Relaxed structures: I4/mmm In(110) on F-43m BeS(110)

3 cells of In(110) on 2 of BeS(110), with [1-11] along [1-10]; the film is strained by +3.6% and −2.4% in the plane and −0.8% along its normal. The learned potential PET-MAD placed the film on the substrate, for up to three pairs of terminations. DFT then relaxed up to 6 Å on each side of the interface, with the rest of the substrate held and the rest of the film rigid, and the same atoms of each slab alone.

The interface (Be22In15S22), relaxed in r2SCAN+rVV10:
59
Lattice="3.4399 0 0 0 9.7294 0 0 0 43.2" pbc="T T F"
S 1.717 3.59 7.074
S 1.717 8.455 7.074
Be 3.438 4.526 7.566
Be 3.438 9.39 7.566
Be 1.722 2.434 8.825
Be 1.722 7.299 8.825
S 0.002 1.22 8.882
S 0.002 6.085 8.882
S 1.72 3.641 10.58
Be 0.001 4.861 10.611
S 1.72 8.506 10.58
Be 0.001 9.726 10.611
S 0 1.216 12.304
Be 1.72 2.432 12.304
S 0 6.081 12.304
Be 1.72 7.297 12.304
Be 0 0 14.024
S 1.72 3.649 14.024
Be 0 4.865 14.024
S 1.72 8.513 14.024
S 0 1.216 15.744
Be 1.72 2.432 15.744
S 0 6.081 15.744
Be 1.72 7.297 15.744
Be 0 0 17.464
S 1.72 3.649 17.464
Be 0 4.865 17.464
S 1.72 8.513 17.464
S 0 1.216 19.184
Be 1.72 2.432 19.184
S 0 6.081 19.184
Be 1.72 7.297 19.184
S 1.722 3.655 20.892
Be 0.002 4.871 20.905
S 1.723 8.505 20.901
Be 0.003 9.721 20.878
S 0.005 1.239 22.593
Be 1.727 2.452 22.62
S 0.006 6.084 22.641
Be 1.724 7.291 22.643
Be 3.436 9.492 23.984
Be 0.013 4.749 24.241
S 1.736 3.606 24.34
S 1.715 8.496 24.37
In 3.065 2.256 26.741
In 3.372 5.918 26.681
In 3.325 9.021 27.38
In 1.469 3.989 28.952
In 1.63 7.019 29.268
In 1.581 0.873 29.506
In 3.296 2.455 31.679
In 3.296 5.698 31.679
In 3.296 8.941 31.679
In 1.577 0.828 33.996
In 1.577 4.071 33.996
In 1.577 7.315 33.996
In 3.297 2.454 36.314
In 3.297 5.697 36.314
In 3.297 8.94 36.314

The strained slab of I4/mmm In(110) alone (In15), relaxed in r2SCAN+rVV10:
15
Lattice="3.4399 0 0 0 9.7294 0 0 0 22.4" pbc="T T F"
In 3.278 2.443 6.393
In 3.282 5.687 6.393
In 3.291 8.929 6.395
In 1.565 0.846 8.812
In 1.558 4.089 8.812
In 1.572 7.332 8.813
In 3.287 2.531 11.206
In 3.287 5.775 11.206
In 3.287 9.018 11.206
In 1.568 0.904 13.524
In 1.568 4.148 13.524
In 1.568 7.391 13.524
In 3.288 2.53 15.842
In 3.288 5.773 15.842
In 3.288 9.016 15.842
